Relaxed structures from a DFT study of these cases:
- an O vacancy with added H near the interface of orthorhombic Hf0.5Zr0.5O2(100) on amorphous SiO2
- an O vacancy near the interface of orthorhombic Hf0.5Zr0.5O2(100) on amorphous SiO2

They can include metastable forms and reference structures, such as a clean host or a free molecule. Learned potentials proposed many of the starting structures, and made any amorphous part.

A periodic cell (HHf25O173Si37Zr25, net moment 1 μB), relaxed in r2SCAN:
261
Lattice="11.3069 0 0 0.0483 11.343 0 0 0 25.8547" pbc="T T T"
O 11.179 10.263 0.033
O 6.723 1.053 0.135
O 2.863 6.002 0.14
O 9.297 1.849 0.248
O 4.928 7.652 0.232
O 0.335 6.77 0.3
O 7.251 8.835 0.261
O 4.877 4.112 0.385
O 2.437 10.918 0.376
Zr 9.101 4.103 0.929
Hf 1.084 4.965 0.941
Zr 2.413 1.835 0.953
Hf 3.543 9.298 1.072
Zr 11.283 8.594 1.184
Hf 5.905 2.765 1.338
Zr 4.63 5.831 1.285
Zr 6.824 10.694 1.275
Hf 10.453 0.601 1.434
Hf 8.22 7.387 1.395
O 8.789 10.727 1.738
O 4.246 1.587 1.774
O 10.905 3.671 1.814
O 6.582 6.188 1.844
O 1.849 8.434 1.877
O 7.676 3.311 2.408
O 2.016 3.403 2.431
O 5.312 10.078 2.412
O 0.925 1.081 2.467
O 3.187 5.578 2.649
O 8.884 5.599 2.575
O 9.901 7.918 2.554
O 6.478 1.016 2.731
O 4.146 7.913 2.668
O 11.028 10.226 2.688
O 0.685 6.116 2.928
O 5.276 4.023 2.988
O 7.476 8.656 2.972
O 2.999 10.716 3.032
O 9.773 1.611 3.101
Zr 4.592 0.504 3.624
Zr 0.25 2.846 3.614
Zr 7.047 5.111 3.641
Zr 2.408 7.323 3.623
Zr 9.259 9.688 3.727
Hf 7.939 1.805 4.015
Hf 3.417 4.074 4.011
Hf 10.291 6.294 4.013
Hf 5.64 8.586 3.97
Hf 1.245 10.878 3.991
O 3.476 1.981 4.453
O 10.31 4.23 4.503
O 5.807 6.521 4.462
O 1.235 8.789 4.502
O 8.076 11.092 4.521
O 7.284 3.549 5.05
O 5.048 10.333 5.039
O 0.492 1.281 5.051
O 2.745 5.809 5.119
O 9.562 8.086 5.061
O 1.66 3.558 5.212
O 8.454 5.826 5.222
O 6.164 1.289 5.318
O 3.937 8.078 5.279
O 10.704 10.376 5.282
O 4.674 4.246 5.708
O 0.17 6.514 5.717
O 6.951 8.805 5.681
O 2.452 11.074 5.732
O 9.151 2.001 5.758
Zr 2.289 1.806 6.29
Zr 9.097 4.078 6.297
Zr 4.565 6.342 6.287
Zr 0.069 8.628 6.287
Zr 6.835 10.884 6.297
Hf 10.353 0.622 6.63
Hf 8.12 7.427 6.6
Hf 3.625 9.673 6.635
Hf 5.85 2.871 6.651
Hf 1.357 5.132 6.654
O 6.419 6.241 7.114
O 1.916 8.522 7.136
O 4.127 1.73 7.174
O 10.94 3.968 7.152
O 8.673 10.81 7.174
O 0.815 1.133 7.651
O 7.613 3.434 7.717
O 3.139 5.652 7.696
O 9.888 7.954 7.658
O 5.383 10.226 7.666
O 1.994 3.388 7.889
O 8.776 5.694 7.852
O 4.258 7.977 7.901
O 11.045 10.22 7.858
O 6.507 1.149 7.96
O 7.5 8.552 8.347
O 9.74 1.736 8.418
O 5.242 3.959 8.409
O 0.745 6.256 8.359
O 3.028 10.809 8.399
Zr 0.166 2.869 8.935
Zr 6.936 5.237 8.92
Zr 2.489 7.425 8.912
Zr 9.221 9.732 8.903
Zr 4.712 0.647 8.967
Hf 10.208 6.411 9.208
Hf 1.195 10.868 9.229
Hf 7.898 1.938 9.334
Hf 3.429 4.049 9.313
Hf 5.687 8.696 9.308
O 5.664 6.602 9.714
O 1.221 8.781 9.688
O 10.275 4.349 9.799
O 3.488 1.994 9.954
O 8.255 11.273 9.971
O 0.557 1.243 10.237
O 2.728 5.805 10.268
O 9.607 8.14 10.254
O 5.125 10.456 10.258
O 7.268 3.729 10.409
O 8.396 5.994 10.424
O 10.692 10.371 10.395
O 1.552 3.566 10.485
O 6.146 1.465 10.606
O 3.872 8.204 10.628
O 6.989 8.931 10.967
O 9.075 2.213 11.1
O 4.622 4.288 11.074
O 0.028 6.502 11.084
O 2.252 10.884 11.18
Zr 9.034 4.293 11.496
Zr 4.445 6.397 11.492
Zr 0.125 8.665 11.466
Zr 2.192 1.657 11.586
Hf 9.872 0.419 11.682
Zr 6.687 10.966 11.667
Hf 1.235 5.079 11.815
Hf 8.231 7.583 11.874
Hf 5.941 3.066 12.115
O 6.394 6.354 12.19
O 1.776 8.344 12.407
Hf 3.319 9.571 12.35
O 10.87 3.891 12.469
O 8.405 11.009 12.599
O 2.804 5.99 12.809
O 9.883 8.302 12.905
O 3.5 1.002 13.001
O 2.176 3.395 12.989
O 8.839 5.837 13.024
O 10.983 10.493 12.998
O 6.104 1.267 13.122
Si 11.167 2.362 13.097
O 5.169 10.383 13.124
O 7.533 3.812 13.226
O 4.609 7.658 13.295
O 4.71 3.513 13.635
Si 6.121 7.194 13.625
O 7.29 8.262 13.578
Si 4.821 0.514 13.812
O 0.725 5.84 13.941
Si 10.329 9.416 14.033
Si 7.873 5.147 14.164
Si 3.226 3.542 14.252
O 2.735 9.906 14.262
Si 2.307 6.184 14.37
H 0.123 5.385 14.542
O 0.063 2.616 14.683
O 6.547 5.985 14.662
O 0.282 8.814 14.844
O 2.954 4.918 15.102
O 9.179 9.682 15.142
Si 1.848 9.004 15.243
O 2.452 7.482 15.271
O 4.805 0.708 15.433
O 2.927 2.413 15.389
O 8.779 4.978 15.497
O 0.36 0.296 15.98
Si 11.186 1.832 16.071
Si 4.122 1.9 16.342
O 9.599 1.789 16.418
O 9.488 7.388 16.434
O 5.11 3.186 16.562
Si 9.177 8.984 16.617
Si 9.427 5.805 16.749
O 1.738 9.584 16.776
O 10.87 5.096 17.015
O 0.655 2.719 17.186
Si 0.489 10.54 17.185
O 7.548 3.059 17.377
O 7.743 9.163 17.396
O 10.398 9.713 17.416
O 3.642 1.475 17.846
Si 8.831 2.196 17.777
Si 6.086 3.564 17.793
Si 11.192 3.853 18.045
O 8.682 5.575 18.144
O 6.145 5.14 18.202
O 0.658 0.095 18.521
O 8.373 0.869 18.562
O 9.859 3.12 18.638
Si 7.067 8.93 18.877
Si 7.379 5.824 19.041
O 5.593 2.699 19.068
O 5.455 9.035 19.169
Si 4.234 1.856 19.327
O 0.772 4.352 19.273
O 7.356 7.405 19.292
O 1.329 6.91 19.67
O 7.754 10.012 19.863
Si 8.494 0.072 19.958
O 0.647 9.396 19.981
Si 0.307 10.957 20.014
O 4.619 0.501 20.096
O 10.064 11.13 20.327
O 3.314 2.686 20.394
Si 1.212 5.445 20.351
O 7.519 5.104 20.474
O 3.116 8.721 20.47
Si 1.574 8.243 20.561
Si 4.723 8.79 20.617
O 2.668 5.121 20.944
O 1.043 0.443 21.135
O 7.929 1.01 21.125
O 5.118 4.377 21.208
Si 3.604 3.922 21.438
O 5.241 7.442 21.355
O 0.199 5.524 21.62
Si 4.687 0.162 21.686
Si 6.61 4.644 21.728
O 5.129 9.949 21.68
O 1.014 7.965 22.062
O 7.248 3.293 22.311
O 3.285 0.38 22.404
Si 7.236 1.691 22.384
O 5.737 1.103 22.475
Si 1.717 0.646 22.573
Si 0.439 6.625 22.799
O 6.508 5.782 22.878
Si 5.474 7.031 22.908
O 3.408 3.676 23.035
O 1.428 2.133 23.148
O 4.085 6.694 23.645
O 8.072 1.358 23.741
O 10.389 6.749 23.663
O 1.221 10.922 23.675
O 1.611 6.231 23.823
O 6.168 8.236 23.758
Si 2.534 2.853 24.133
Si 2.815 6.952 24.654
O 3.326 1.735 24.972
Si 7.92 1.878 25.246
O 2.647 8.479 25.161
Si 10.184 6.432 25.258
Si 5.867 8.681 25.264
Si 1.13 11.095 25.264
O 1.874 3.583 25.48
O 10.68 4.785 25.51
O 7.437 3.385 25.608
O 5.194 10.105 25.644
O 0.586 1.222 25.786
O 8.634 5.887 25.808
O 9.675 7.976 25.848

A periodic cell (HHf25O173Si37Zr25, net moment 1 μB), relaxed in r2SCAN:
261
Lattice="11.3069 0 0 0.0483 11.343 0 0 0 25.8547" pbc="T T T"
O 11.167 10.27 0.037
O 6.716 1.055 0.138
O 2.859 6.005 0.144
O 4.928 7.653 0.234
O 9.289 1.854 0.253
O 0.331 6.774 0.301
O 7.248 8.842 0.263
O 4.872 4.116 0.392
O 2.427 10.918 0.38
Zr 9.094 4.106 0.93
Hf 1.079 4.969 0.943
Zr 2.404 1.838 0.961
Hf 3.536 9.294 1.061
Zr 11.272 8.598 1.185
Hf 5.898 2.767 1.342
Zr 4.623 5.834 1.291
Zr 6.813 10.696 1.279
Hf 10.442 0.607 1.439
Hf 8.213 7.389 1.393
O 8.778 10.735 1.744
O 4.236 1.593 1.783
O 10.898 3.674 1.819
O 6.576 6.191 1.849
O 1.84 8.438 1.874
O 7.666 3.316 2.414
O 2.007 3.406 2.442
O 5.297 10.084 2.411
O 0.912 1.087 2.475
O 8.877 5.601 2.575
O 9.889 7.924 2.553
O 6.467 1.021 2.738
O 3.176 5.581 2.652
O 4.137 7.915 2.664
O 11.017 10.231 2.69
O 0.674 6.122 2.929
O 5.265 4.026 2.998
O 7.463 8.664 2.969
O 2.985 10.726 3.042
O 9.76 1.617 3.109
Zr 4.577 0.51 3.627
Zr 0.238 2.852 3.62
Zr 7.037 5.114 3.645
Zr 2.398 7.328 3.621
Zr 9.245 9.697 3.726
Hf 7.925 1.812 4.023
Hf 3.408 4.077 4.017
Hf 10.28 6.3 4.012
Hf 5.627 8.591 3.967
Hf 1.23 10.886 3.995
O 3.463 1.985 4.462
O 10.302 4.236 4.513
O 5.794 6.525 4.464
O 1.22 8.794 4.498
O 8.059 11.099 4.525
O 5.036 10.339 5.04
O 0.478 1.289 5.061
O 7.271 3.556 5.061
O 2.731 5.813 5.121
O 9.549 8.091 5.056
O 1.651 3.561 5.227
O 8.444 5.83 5.218
O 6.151 1.301 5.333
O 3.921 8.084 5.273
O 10.688 10.387 5.283
O 4.657 4.249 5.726
O 0.156 6.519 5.719
O 6.937 8.811 5.678
O 2.435 11.08 5.739
O 9.136 2.009 5.768
Zr 2.274 1.808 6.299
Zr 9.088 4.083 6.302
Zr 4.546 6.348 6.29
Zr 0.057 8.635 6.28
Zr 6.821 10.892 6.297
Hf 10.341 0.636 6.639
Hf 8.102 7.429 6.591
Hf 3.613 9.676 6.632
Hf 5.829 2.878 6.671
Hf 1.338 5.137 6.659
O 6.402 6.237 7.112
O 1.904 8.529 7.131
O 4.111 1.735 7.183
O 10.93 3.966 7.165
O 8.656 10.825 7.175
O 9.869 7.962 7.648
O 0.803 1.14 7.666
O 7.594 3.442 7.733
O 3.119 5.655 7.698
O 5.37 10.229 7.667
O 8.763 5.699 7.839
O 11.029 10.223 7.846
O 1.976 3.395 7.92
O 4.246 7.975 7.892
O 6.494 1.154 7.973
O 7.483 8.553 8.339
O 9.728 1.744 8.438
O 0.729 6.261 8.359
O 3.019 10.808 8.399
O 5.213 3.95 8.466
Zr 6.925 5.24 8.92
Zr 2.479 7.425 8.913
Zr 9.202 9.738 8.893
Zr 4.702 0.648 8.971
Zr 0.159 2.889 8.976
Hf 10.186 6.428 9.191
Hf 1.178 10.858 9.206
Hf 7.882 1.95 9.347
Hf 3.374 4.05 9.342
Hf 5.671 8.695 9.303
O 5.642 6.583 9.711
O 1.197 8.783 9.669
O 10.252 4.363 9.792
O 3.461 1.975 9.959
O 8.25 11.282 9.98
O 0.538 1.227 10.247
O 9.584 8.159 10.242
O 2.73 5.823 10.274
O 5.12 10.459 10.254
O 7.234 3.749 10.443
O 8.383 6.004 10.41
O 10.675 10.378 10.377
O 6.142 1.464 10.628
O 1.542 3.574 10.555
O 3.865 8.217 10.611
O 6.972 8.931 10.955
O 9.047 2.223 11.117
O 11.289 6.548 11.054
O 4.502 4.199 11.225
O 2.237 10.852 11.174
Zr 9.032 4.313 11.505
Zr 4.433 6.43 11.502
Zr 0.114 8.692 11.46
Zr 2.179 1.576 11.556
Hf 9.843 0.413 11.659
Zr 6.675 10.954 11.671
Hf 1.158 5.217 11.913
Hf 8.231 7.59 11.863
Hf 5.992 3.056 12.159
O 6.378 6.352 12.189
H 3.298 3.797 12.282
O 10.867 3.869 12.442
O 1.771 8.323 12.375
Hf 3.324 9.541 12.378
O 8.392 11.014 12.605
O 2.901 5.992 12.823
O 2.553 3.48 12.907
O 9.872 8.326 12.886
O 3.503 0.996 13.001
O 8.833 5.862 13.009
O 10.97 10.508 12.98
O 6.108 1.263 13.148
Si 11.175 2.358 13.076
O 5.172 10.384 13.13
O 7.586 3.817 13.243
O 4.632 7.734 13.258
Si 6.126 7.217 13.615
O 7.295 8.283 13.556
Si 4.817 0.506 13.823
O 4.886 3.549 13.787
O 0.748 5.767 13.839
Si 10.313 9.432 14.026
Si 7.9 5.17 14.176
Si 2.214 6.166 14.349
O 2.716 9.898 14.26
Si 3.412 3.623 14.395
O 0.139 2.582 14.649
O 6.565 6.015 14.657
O 0.265 8.842 14.834
O 2.99 4.979 15.144
O 9.166 9.693 15.138
O 2.417 7.474 15.248
Si 1.829 8.988 15.245
O 4.794 0.678 15.448
O 2.977 2.44 15.408
O 8.786 4.987 15.509
O 0.382 0.305 15.988
Si 11.225 1.848 16.06
O 9.634 1.825 16.398
Si 4.143 1.867 16.378
O 9.507 7.4 16.435
O 5.135 3.148 16.599
Si 9.181 8.988 16.613
Si 9.471 5.813 16.741
O 1.73 9.575 16.777
O 10.899 5.115 17.062
O 0.692 2.735 17.174
Si 0.492 10.543 17.188
O 7.575 3.039 17.408
O 7.745 9.161 17.393
O 10.393 9.731 17.413
Si 8.879 2.195 17.778
Si 6.114 3.54 17.827
O 3.647 1.452 17.873
Si 11.23 3.859 18.051
O 8.693 5.583 18.127
O 6.16 5.116 18.223
O 0.661 0.095 18.528
O 8.443 0.852 18.554
O 9.903 3.112 18.645
Si 7.081 8.928 18.879
Si 7.402 5.82 19.037
O 5.611 2.667 19.095
O 5.47 9.04 19.182
O 0.818 4.33 19.288
O 7.361 7.401 19.293
Si 4.243 1.841 19.354
O 1.355 6.901 19.678
O 7.78 10.009 19.859
Si 8.526 0.065 19.96
O 0.666 9.389 19.978
Si 0.326 10.951 20.023
O 4.608 0.481 20.119
O 3.329 2.682 20.415
Si 1.235 5.436 20.36
O 10.087 11.122 20.364
O 7.543 5.106 20.476
O 3.131 8.722 20.485
Si 1.591 8.238 20.565
Si 4.739 8.787 20.628
O 2.685 5.122 20.972
O 1.081 0.434 21.135
O 7.937 1.008 21.114
O 5.137 4.373 21.212
O 5.251 7.434 21.36
Si 3.625 3.922 21.455
O 0.209 5.521 21.62
Si 4.698 0.149 21.708
Si 6.632 4.644 21.727
O 5.15 9.938 21.699
O 1.022 7.963 22.065
O 7.268 3.29 22.308
O 3.303 0.359 22.442
Si 7.251 1.688 22.379
O 5.751 1.101 22.478
Si 1.734 0.641 22.582
Si 0.444 6.622 22.798
O 6.523 5.776 22.882
Si 5.483 7.021 22.912
O 3.433 3.672 23.053
O 1.448 2.131 23.15
O 8.077 1.356 23.743
O 4.093 6.685 23.65
O 10.393 6.747 23.662
O 1.212 10.926 23.681
O 1.614 6.226 23.825
O 6.174 8.228 23.764
Si 2.546 2.854 24.143
Si 2.819 6.947 24.652
O 3.33 1.736 24.99
Si 7.914 1.88 25.246
O 2.651 8.476 25.155
Si 10.181 6.434 25.256
Si 5.866 8.681 25.264
Si 1.119 11.1 25.269
O 1.874 3.584 25.485
O 10.676 4.786 25.515
O 7.43 3.386 25.61
O 5.19 10.105 25.641
O 0.579 1.228 25.792
O 8.629 5.889 25.808
O 9.669 7.978 25.846

A periodic cell (HHf25O173Si37Zr25, charge -1), relaxed in r2SCAN:
261
Lattice="11.3069 0 0 0.0483 11.343 0 0 0 25.8547" pbc="T T T"
O 9.678 7.985 0.009
O 11.184 10.262 0.038
O 6.727 1.054 0.132
O 2.873 6.005 0.159
O 4.935 7.646 0.238
O 9.301 1.855 0.251
O 0.34 6.779 0.316
O 7.254 8.84 0.261
O 4.883 4.12 0.384
O 2.44 10.92 0.386
Zr 9.1 4.112 0.938
Zr 2.409 1.839 0.967
Hf 1.089 4.971 0.957
Hf 3.548 9.303 1.089
Zr 11.282 8.601 1.205
Hf 5.903 2.77 1.343
Zr 4.634 5.829 1.308
Zr 6.823 10.697 1.283
Hf 10.45 0.605 1.443
Hf 8.219 7.394 1.406
O 8.787 10.733 1.738
O 4.244 1.593 1.778
O 10.903 3.673 1.815
O 6.587 6.192 1.849
O 1.851 8.438 1.88
O 7.673 3.315 2.411
O 2.01 3.408 2.429
O 5.307 10.081 2.414
O 0.923 1.085 2.473
O 8.884 5.603 2.576
O 9.897 7.922 2.568
O 6.473 1.019 2.729
O 3.177 5.58 2.657
O 4.145 7.911 2.67
O 11.021 10.233 2.695
O 0.679 6.117 2.932
O 5.269 4.034 2.983
O 7.471 8.665 2.97
O 2.996 10.716 3.037
O 9.766 1.615 3.101
Zr 4.59 0.51 3.636
Zr 0.24 2.851 3.625
Zr 2.407 7.328 3.638
Zr 7.047 5.115 3.653
Zr 9.255 9.692 3.745
Hf 7.931 1.807 4.025
Hf 3.41 4.077 4.021
Hf 10.287 6.298 4.026
Hf 5.637 8.589 3.981
Hf 1.241 10.879 4.003
O 3.462 1.984 4.445
O 10.301 4.231 4.504
O 5.802 6.523 4.459
O 1.222 8.79 4.498
O 8.064 11.094 4.522
O 5.038 10.336 5.042
O 0.48 1.285 5.056
O 7.272 3.552 5.052
O 2.735 5.812 5.124
O 9.549 8.089 5.069
O 1.649 3.562 5.21
O 8.451 5.826 5.222
O 6.151 1.293 5.311
O 3.928 8.078 5.273
O 10.699 10.378 5.288
O 4.661 4.247 5.706
O 0.162 6.519 5.717
O 6.939 8.803 5.683
O 2.441 11.076 5.733
O 9.142 2.001 5.754
Zr 2.266 1.813 6.299
Zr 9.082 4.079 6.311
Zr 4.556 6.343 6.301
Zr 0.055 8.631 6.307
Zr 6.822 10.891 6.313
Hf 8.107 7.425 6.619
Hf 3.612 9.671 6.64
Hf 10.343 0.626 6.65
Hf 5.833 2.873 6.664
Hf 1.35 5.138 6.666
O 6.409 6.222 7.108
O 1.909 8.517 7.125
O 4.107 1.721 7.155
O 10.927 3.971 7.154
O 8.662 10.808 7.173
O 0.812 1.139 7.666
O 7.599 3.428 7.716
O 3.129 5.656 7.698
O 9.878 7.952 7.664
O 5.37 10.223 7.671
O 6.48 1.153 7.944
O 1.978 3.4 7.889
O 8.757 5.69 7.854
O 4.254 7.97 7.885
O 11.029 10.226 7.866
O 7.487 8.542 8.341
O 9.723 1.73 8.398
O 5.211 3.939 8.418
O 0.733 6.251 8.352
O 3.012 10.795 8.395
Zr 6.92 5.219 8.942
Zr 2.489 7.415 8.923
Zr 9.202 9.739 8.934
Zr 4.666 0.673 8.962
Zr 0.161 2.897 8.955
Hf 10.199 6.4 9.22
Hf 1.185 10.858 9.245
Hf 7.895 1.921 9.33
Hf 5.673 8.692 9.304
Hf 3.389 4.04 9.363
O 5.669 6.606 9.696
O 1.206 8.776 9.661
O 10.238 4.342 9.789
O 3.414 1.972 9.922
O 8.132 11.234 9.933
O 0.469 1.234 10.24
O 2.726 5.822 10.279
O 9.583 8.132 10.251
O 5.092 10.467 10.263
O 7.269 3.701 10.415
O 8.386 5.975 10.436
O 10.671 10.352 10.414
O 1.514 3.572 10.515
O 6.093 1.477 10.581
O 3.871 8.219 10.587
O 9.114 2.179 11.039
O 6.99 8.953 10.954
O 4.626 4.287 11.072
O 11.322 6.514 11.051
O 2.189 10.881 11.181
Zr 9.035 4.266 11.525
Zr 4.419 6.423 11.499
Zr 0.132 8.648 11.454
Zr 6.654 10.991 11.563
Hf 10.214 0.61 11.713
Zr 2.099 1.698 11.655
Hf 8.235 7.577 11.866
Hf 1.199 5.148 11.971
Hf 5.909 3.079 12.13
O 6.378 6.405 12.179
O 1.81 8.318 12.356
Hf 3.315 9.596 12.358
O 10.846 3.92 12.494
O 8.471 11.117 12.598
O 2.953 5.904 12.86
O 9.893 8.301 12.898
O 3.505 0.946 12.974
O 2.171 3.343 13
O 8.806 5.857 13.02
O 11.02 10.475 13.031
O 6.143 1.249 13.095
O 5.21 10.383 13.095
O 7.472 3.856 13.232
O 4.616 7.763 13.242
Si 10.941 2.423 13.294
Si 6.109 7.266 13.6
O 7.302 8.312 13.561
H 8.395 11.243 13.553
O 4.685 3.453 13.66
Si 4.843 0.509 13.779
O 0.754 5.859 13.84
Si 10.389 9.372 14.039
Si 7.838 5.19 14.165
Si 3.192 3.519 14.28
O 2.738 9.879 14.266
Si 2.239 6.127 14.371
O 6.52 6.056 14.649
O 0.223 2.68 14.788
O 0.313 8.767 14.869
O 2.905 4.869 15.141
O 9.219 9.689 15.132
O 2.501 7.436 15.268
Si 1.887 8.94 15.251
O 4.856 0.694 15.406
O 2.943 2.359 15.405
O 8.725 4.995 15.505
O 0.429 0.303 16.013
Si 11.274 1.847 16.127
Si 4.161 1.872 16.328
O 9.671 1.786 16.448
O 9.525 7.388 16.427
O 5.142 3.164 16.552
Si 9.219 8.978 16.613
Si 9.459 5.795 16.72
O 1.776 9.542 16.781
O 10.87 5.057 17.038
Si 0.546 10.519 17.186
O 0.698 2.688 17.306
O 7.58 3.051 17.357
O 7.781 9.167 17.393
O 10.435 9.716 17.411
O 3.702 1.441 17.841
Si 8.861 2.195 17.78
Si 6.117 3.556 17.774
Si 11.196 3.849 18.088
O 8.704 5.597 18.126
O 6.169 5.132 18.181
O 0.737 0.042 18.541
O 8.365 0.87 18.554
O 9.857 3.115 18.679
Si 7.094 8.935 18.872
Si 7.4 5.825 19.016
O 5.628 2.703 19.063
O 5.482 9.061 19.176
Si 4.272 1.854 19.319
O 0.757 4.371 19.321
O 7.351 7.404 19.282
O 1.366 6.923 19.706
O 7.798 10.002 19.863
Si 8.509 0.08 19.95
Si 0.33 10.953 20.027
O 4.656 0.511 20.11
O 0.616 9.381 20.055
O 10.088 11.181 20.306
O 3.342 2.687 20.378
Si 1.223 5.458 20.382
O 7.531 5.111 20.455
O 3.131 8.771 20.468
Si 1.601 8.257 20.596
Si 4.741 8.815 20.62
O 2.674 5.112 20.973
O 1.062 0.444 21.148
O 7.93 0.999 21.128
O 5.131 4.38 21.201
Si 3.622 3.912 21.439
O 5.233 7.457 21.357
O 0.208 5.55 21.647
Si 4.709 0.175 21.699
Si 6.626 4.653 21.71
O 5.158 9.963 21.692
O 1.084 7.965 22.11
O 7.269 3.302 22.293
O 3.303 0.384 22.411
Si 7.252 1.701 22.384
O 5.75 1.121 22.492
Si 1.734 0.65 22.585
Si 0.466 6.636 22.832
O 6.521 5.792 22.859
Si 5.476 7.034 22.907
O 3.437 3.655 23.037
O 1.442 2.138 23.154
O 4.093 6.684 23.649
O 8.088 1.375 23.741
O 10.409 6.777 23.682
O 1.236 10.926 23.685
O 6.168 8.237 23.763
O 1.625 6.21 23.856
Si 2.549 2.855 24.144
Si 2.832 6.949 24.672
O 3.332 1.732 24.983
O 2.662 8.478 25.163
Si 7.925 1.884 25.251
Si 10.191 6.443 25.274
Si 5.868 8.679 25.272
Si 1.135 11.097 25.275
O 1.884 3.589 25.484
O 10.685 4.795 25.519
O 7.44 3.39 25.609
O 5.194 10.104 25.648
O 0.588 1.225 25.79
O 8.637 5.896 25.811
